Relaxed point defects in SmPtCu4 (F-43m)

Each is one defect in a periodic cell, named by the atoms that it adds and removes. Nearby atoms may have rearranged, and its site needn't be the most stable one. Unless it was free, the lattice is the bulk crystal's, which may come from another functional.

One interstitial H atom (Cu8HPt2Sm2), relaxed in r2SCAN with the lattice free:
13
Lattice="-3.5985 0.0289 3.52 0 0.0579 7.04 -7.197 7.1275 7.0977" pbc="T T T"
Cu -0.812 0.786 2.647
Cu -4.41 2.625 4.459
Pt -1.933 1.72 5.313
Pt -5.357 5.255 5.342
Cu -6.183 2.657 6.257
Sm -3.549 3.51 7.11
Sm -7.148 7.028 7.094
Cu -2.584 0.811 7.889
Cu -6.238 4.393 7.98
H -3.789 1.749 8.833
Cu -6.238 6.174 9.744
Cu -4.432 4.422 9.775
Cu -8.031 6.174 11.469
